Relaxed structures: In0.4375Ga0.5625P/In0.125Ga0.875P on In0.4375Ga0.5625P(001)

Each layer is strained to the substrate's lattice, and an alloy is one quasirandom cell.

Bulk In0.125Ga0.875P, strained in its (001) plane (In0.125Ga0.875P), relaxed in r2SCAN+rVV10:
{"group": "C2", "cell": {"a": 11.264, "b": 11.264, "c": 10.725, "beta": 90.0}, "sites": [["Ga", "4c", 0.1231, 0.3752, 0.8726], ["Ga", "4c", 0.1233, 0.3748, 0.3774], ["Ga", "4c", 0.1248, 0.1269, 0.6231], ["Ga", "4c", 0.125, 0.6229, 0.6222], ["Ga", "4c", 0.125, 0.6228, 0.1269], ["Ga", "4c", 0.1252, 0.1272, 0.1279], ["Ga", "4c", 0.1269, 0.8751, 0.3772], ["In", "4c", 0.127, 0.8753, 0.873], ["P", "2a", 0, 0.2502, 0], ["P", "2a", 0, 0.7378, 0], ["P", "2b", 0, 0.2517, 0.5], ["P", "2b", 0, 0.7501, 0.5], ["P", "4c", 0.001, 0.499, 0.2526], ["P", "4c", 0.0059, 0.0059, 0.2574], ["P", "4c", 0.2437, 0.2448, 0.2599], ["P", "4c", 0.2442, 0.5061, 0.9923], ["P", "4c", 0.2493, 0.4992, 0.4976], ["P", "4c", 0.25, 0.75, 0.2502]]}

A superlattice of the two layers (34 Ga, 14 In and 48 P atoms), relaxed in r2SCAN:
96
Lattice="7.9649 0 0 0 7.9649 0 0 0 32.9765" pbc="T T T"
Ga 3.977 4.017 0.793
In 7.958 4.022 0.772
Ga 3.977 7.923 0.799
In 7.958 7.922 0.771
P 5.878 0 2.229
P 5.864 3.983 2.206
P 2.089 4.092 2.172
P 2.077 7.854 2.195
Ga 5.921 5.959 3.54
In 2.033 2.005 3.584
Ga 5.914 2.008 3.552
Ga 2.04 5.958 3.576
P 7.952 5.889 4.806
P 7.84 2.088 4.912
P 3.994 5.973 4.938
P 4.095 1.988 5.044
Ga 4.013 4.015 6.293
Ga 7.915 4.025 6.271
Ga 4.024 7.929 6.3
In 7.922 7.936 6.295
P 1.992 3.986 7.539
P 2.1 0.003 7.63
P 5.954 4.091 7.664
P 5.861 7.861 7.754
In 2.058 2.018 9.129
In 5.919 2.015 9.131
In 2.046 5.953 9.128
Ga 5.918 5.956 9.126
P 7.854 5.972 10.443
P 0.004 1.991 10.561
P 4.095 5.958 10.647
P 3.992 1.999 10.766
Ga 4.025 4.013 12.026
In 7.918 4.019 12.024
Ga 4.028 7.928 12.034
In 7.923 7.926 12.022
P 2.099 4.091 13.357
P 2.089 7.855 13.383
P 5.878 0 13.528
P 5.859 3.983 13.504
In 2.042 2.006 14.778
Ga 5.909 2.008 14.843
Ga 2.048 5.956 14.772
Ga 5.917 5.958 14.831
P 0.025 5.884 16.029
P 7.878 2.092 16.145
P 3.955 5.973 16.197
P 4.057 1.988 16.311
Ga 0.006 4.027 17.501
In 0.012 7.931 17.506
Ga 3.978 4.017 17.562
Ga 3.976 7.927 17.57
P 5.989 4.103 18.828
P 1.98 3.987 18.889
P 5.895 7.848 18.911
P 2.073 7.964 18.972
In 5.969 2.012 20.244
Ga 2.004 2.008 20.262
Ga 2.002 5.96 20.263
Ga 5.966 5.957 20.282
P 0.007 5.972 21.592
P 3.978 5.958 21.607
P 0.094 1.99 21.654
P 3.894 2 21.669
Ga 0.021 3.992 22.938
Ga 3.967 3.991 22.941
Ga 0.021 7.952 22.941
Ga 3.966 7.951 22.945
P 5.966 3.98 24.229
P 5.979 0 24.253
P 2.004 3.992 24.257
P 1.99 7.953 24.281
Ga 2.002 2.007 25.573
Ga 5.967 2.006 25.569
Ga 2.001 5.958 25.569
Ga 5.966 5.957 25.564
P 0.014 5.883 26.846
P 3.983 1.989 26.911
P 0.004 2.082 26.866
P 3.97 5.972 26.891
Ga 3.972 3.993 28.22
Ga 3.968 7.95 28.227
Ga 0.022 3.996 28.26
In 0.026 7.954 28.278
P 5.955 4.063 29.52
P 2.026 3.979 29.612
P 5.855 7.879 29.605
P 2.121 0.004 29.696
Ga 5.915 5.953 30.936
Ga 2.063 2.007 30.994
In 5.915 2.01 30.992
Ga 2.053 5.958 30.972
P 7.949 5.972 32.157
P 0.105 1.99 32.287
P 4.003 5.956 32.376
P 3.889 2 32.507
